Relaxed structures: Pmmn Ag3Sn(001) on Fddd TiSi2(111)

3 cells of Ag3Sn(001) on 4 of TiSi2(111), with [100] along [10-1]; the film is strained by +2.8% and +1.7% in the plane and −2.7% along its normal. The learned potential PET-MAD placed the film on the substrate, for up to three pairs of terminations. DFT then relaxed up to 6 Å on each side of the interface, with the rest of the substrate held and the rest of the film rigid, and the same atoms of each slab alone.

The interface (54 Ag, 64 Si, 18 Sn and 32 Ti atoms), relaxed in r2SCAN+rVV10:
168
Lattice="1.1995 4.729 0 -17.8264 4.729 0 0 0 43.2" pbc="T T F"
Si -10.675 3.969 7.202
Si -5.919 3.969 7.202
Si -1.162 3.969 7.202
Si -14.232 8.698 7.202
Si -4.622 2.034 7.78
Si 0.135 2.034 7.78
Si -12.935 6.763 7.78
Si -8.179 6.763 7.78
Ti -13.008 4.309 8.124
Ti -8.252 4.309 8.124
Ti -3.495 4.309 8.124
Ti -16.565 9.038 8.124
Ti -2.32 1.538 8.925
Ti -15.39 6.267 8.925
Ti -10.633 6.267 8.925
Ti -5.877 6.267 8.925
Si -10.588 3.755 9.536
Si -5.832 3.755 9.536
Si -1.075 3.755 9.536
Si -14.145 8.484 9.536
Si 0.089 0.939 10.266
Si -12.981 5.668 10.266
Si -8.225 5.668 10.266
Si -3.468 5.668 10.266
Si -8.295 3.168 10.538
Si -3.538 3.168 10.538
Si -16.608 7.897 10.538
Si -11.852 7.897 10.538
Si -15.452 5.143 11.512
Si -10.696 5.143 11.512
Si -5.939 5.144 11.512
Si -1.183 5.144 11.512
Ti -5.882 2.582 11.822
Ti -1.125 2.582 11.822
Ti -14.195 7.311 11.822
Ti -9.439 7.311 11.822
Ti -13.028 4.511 12.729
Ti -8.272 4.511 12.729
Ti -3.515 4.511 12.729
Ti -16.585 9.24 12.729
Si -3.495 1.989 13.053
Si -16.564 6.718 13.053
Si -11.808 6.718 13.053
Si -7.052 6.718 13.053
Si -10.629 3.903 13.982
Si -5.873 3.903 13.982
Si -1.116 3.903 13.982
Si -14.186 8.632 13.982
Si -1.179 1.402 14.263
Si -14.248 6.131 14.263
Si -9.492 6.131 14.263
Si -4.736 6.131 14.263
Si -8.313 3.315 15.192
Si -3.557 3.315 15.192
Si -16.627 8.044 15.192
Si -11.87 8.044 15.192
Ti -16.606 5.522 15.516
Ti -11.85 5.522 15.516
Ti -7.093 5.522 15.516
Ti -2.337 5.522 15.516
Ti -5.929 2.717 16.429
Ti -14.239 7.446 16.449
Ti -9.479 7.434 16.429
Ti -1.178 2.709 16.451
Si -14.209 4.907 16.738
Si -9.457 4.913 16.703
Si -4.689 4.901 16.718
Si 0.062 4.902 16.748
Si -3.523 2.141 17.714
Si -11.823 6.826 17.697
Si -16.573 6.867 17.716
Si -7.061 6.853 17.668
Si -7.143 4.378 17.948
Si -11.913 4.319 17.951
Si -2.399 4.365 17.967
Si -15.455 9.103 17.976
Si -4.707 6.262 18.74
Si -9.508 6.206 18.837
Si -1.167 1.488 18.858
Si -14.195 6.234 18.855
Ti -9.518 3.71 19.107
Ti -13.049 8.458 19.247
Ti -0.005 3.71 19.337
Ti -4.765 3.762 19.314
Ti -11.797 5.514 20.168
Ti -16.631 5.593 20.24
Ti -7.256 5.702 20.198
Ti -2.433 5.655 20.172
Si -2.397 3.122 20.299
Si -7.223 3.2 20.28
Si -15.397 7.797 20.297
Si -10.657 7.736 20.351
Si -4.822 5.969 21.105
Si -14.176 5.382 21.214
Si -1.226 0.755 21.265
Si -9.766 3.515 21.562
Ag -3.513 4.061 22.502
Ag -9.512 5.883 22.47
Sn -0.364 3.084 22.559
Sn -12.332 6.693 22.734
Sn -6.633 4.511 22.8
Ag -15.369 7.075 22.799
Ag -2.683 1.297 23.355
Ag -17.396 5.099 23.422
Ag -5.447 2.019 23.493
Ag -11.494 3.922 23.478
Ag -8.553 2.56 23.608
Ag -14.554 4.396 23.571
Ag -1.986 3.604 25.007
Ag -4.878 4.382 25.113
Ag -8.03 5.089 25.22
Ag -10.875 6.082 25.183
Ag -13.89 6.749 25.226
Ag -16.89 7.546 25.184
Ag -1.139 0.846 25.901
Sn -4.009 1.605 25.955
Ag -7.018 2.369 25.976
Sn -10.057 3.216 25.997
Ag -12.975 4.047 25.984
Sn -16.032 4.803 25.97
Sn -0.522 3.215 27.715
Ag -3.494 4.004 27.708
Sn -6.464 4.791 27.715
Ag -9.436 5.58 27.708
Sn -12.406 6.367 27.715
Ag -15.378 7.157 27.708
Ag -2.604 1.241 28.521
Ag -5.584 2.038 28.522
Ag -8.546 2.817 28.521
Ag -11.526 3.614 28.522
Ag -14.488 4.394 28.521
Ag -17.468 5.19 28.522
Ag -2.012 3.613 30.192
Ag -4.975 4.393 30.191
Ag -7.954 5.19 30.192
Ag -10.917 5.97 30.191
Ag -13.896 6.766 30.192
Ag -16.859 7.546 30.191
Ag -1.123 0.85 31.003
Sn -4.095 1.638 30.997
Ag -7.065 2.426 31.003
Sn -10.037 3.214 30.997
Ag -13.007 4.003 31.003
Sn -15.979 4.79 30.997
Sn -0.524 3.214 32.75
Ag -3.493 4.003 32.759
Sn -6.466 4.79 32.75
Ag -9.435 5.579 32.759
Sn -12.409 6.366 32.75
Ag -15.377 7.155 32.759
Ag -2.651 1.255 33.514
Ag -5.54 2.025 33.51
Ag -8.593 2.831 33.514
Ag -11.482 3.601 33.51
Ag -14.535 4.408 33.514
Ag -17.424 5.177 33.51
Ag -2.047 3.623 35.269
Ag -4.937 4.394 35.266
Ag -7.989 5.2 35.269
Ag -10.879 5.97 35.266
Ag -13.931 6.776 35.269
Ag -16.821 7.546 35.266
Ag -1.12 0.854 35.845
Ag -7.062 2.431 35.845
Ag -13.005 4.007 35.845
Sn -4.097 1.65 36.082
Sn -10.039 3.226 36.082
Sn -15.981 4.803 36.082

The strained slab of Pmmn Ag3Sn(001) alone (54 Ag and 18 Sn atoms), relaxed in r2SCAN+rVV10:
72
Lattice="1.1995 4.729 0 -17.8264 4.729 0 0 0 26.88" pbc="T T F"
Sn -0.498 3.197 6.759
Sn -6.44 4.774 6.759
Sn -12.382 6.35 6.759
Ag -3.469 3.985 6.979
Ag -9.411 5.561 6.979
Ag -15.353 7.137 6.979
Ag -2.517 1.211 7.526
Ag -5.62 2.03 7.525
Ag -8.459 2.787 7.526
Ag -11.562 3.606 7.525
Ag -14.402 4.364 7.526
Ag -17.505 5.183 7.525
Ag -1.937 3.576 9.29
Ag -5.003 4.388 9.289
Ag -7.879 5.153 9.29
Ag -10.945 5.964 9.289
Ag -13.821 6.729 9.29
Ag -16.887 7.541 9.289
Sn -4.07 1.617 9.979
Sn -10.012 3.193 9.979
Sn -15.954 4.77 9.979
Ag -1.099 0.828 10.055
Ag -7.041 2.404 10.055
Ag -12.983 3.98 10.055
Sn -0.499 3.19 11.796
Ag -3.471 3.98 11.79
Sn -6.441 4.767 11.796
Ag -9.413 5.556 11.79
Sn -12.383 6.343 11.796
Ag -15.355 7.132 11.79
Ag -2.581 1.217 12.602
Ag -5.561 2.013 12.604
Ag -8.523 2.793 12.602
Ag -11.503 3.59 12.604
Ag -14.465 4.369 12.602
Ag -17.445 5.166 12.604
Ag -1.989 3.589 14.273
Ag -4.952 4.369 14.273
Ag -7.931 5.165 14.273
Ag -10.894 5.945 14.273
Ag -13.873 6.742 14.273
Ag -16.836 7.522 14.273
Ag -1.1 0.826 15.084
Sn -4.072 1.613 15.079
Ag -7.042 2.402 15.084
Sn -10.014 3.19 15.079
Ag -12.985 3.978 15.084
Sn -15.956 4.766 15.079
Sn -0.501 3.189 16.832
Ag -3.47 3.978 16.84
Sn -6.444 4.766 16.832
Ag -9.412 5.555 16.84
Sn -12.386 6.342 16.832
Ag -15.354 7.131 16.84
Ag -2.628 1.231 17.595
Ag -5.517 2 17.592
Ag -8.57 2.807 17.595
Ag -11.459 3.577 17.592
Ag -14.512 4.383 17.595
Ag -17.401 5.153 17.592
Ag -4.914 4.369 19.347
Ag -10.856 5.946 19.347
Ag -16.798 7.522 19.347
Ag -2.024 3.599 19.35
Ag -7.966 5.175 19.35
Ag -13.908 6.752 19.35
Ag -1.097 0.83 19.926
Ag -7.04 2.406 19.926
Ag -12.982 3.983 19.926
Sn -4.074 1.626 20.164
Sn -10.016 3.202 20.164
Sn -15.958 4.778 20.164
